Relaxed surfaces of Ge2S2Se (P21/c)

Miller indices refer to the conventional cell with roughly a = 7.4 Å, b = 11.2 Å, c = 6.8 Å, beta = 107.5°. A slab's termination, or an adsorbate's site, needn't be the most stable one. Unless it was free, the lattice is the bulk crystal's, which may come from another functional.

A (100) slab (16 Ge, 16 S and 8 Se atoms), relaxed in r2SCAN:
40
Lattice="6.7975 0 0 0 11.1717 0 0 0 28.2787" pbc="T T F"
S 0.371 8.335 6.948
S 3.77 8.423 6.948
Ge 2.081 8.123 8.365
Ge 5.48 8.635 8.365
Se 2.107 5.831 9.004
Se 5.506 10.927 9.004
Ge 2.966 0.323 9.68
Ge 6.364 5.263 9.68
S 5.527 7.431 10.202
S 2.128 9.327 10.202
S 0.241 1.835 10.946
S 3.64 3.751 10.946
Ge 2.78 5.921 11.461
Ge 6.179 10.837 11.461
Se 3.632 0.245 12.133
Se 0.233 5.34 12.133
Ge 3.678 2.534 12.771
Ge 0.28 3.052 12.771
S 4.927 8.295 14.086
S 1.528 8.463 14.086
S 5.397 2.709 14.193
S 1.998 2.877 14.193
Ge 6.645 8.12 15.508
Ge 3.246 8.637 15.508
Se 6.692 5.831 16.146
Se 3.293 10.926 16.146
Ge 0.746 0.335 16.818
Ge 4.145 5.251 16.818
S 3.285 7.42 17.333
S 6.684 9.337 17.333
S 4.797 1.845 18.076
S 1.398 3.741 18.076
Ge 0.561 5.909 18.599
Ge 3.959 10.849 18.599
Se 1.419 0.245 19.274
Se 4.818 5.341 19.274
Ge 1.445 2.537 19.913
Ge 4.844 3.049 19.913
S 3.155 2.749 21.331
S 6.554 2.837 21.331
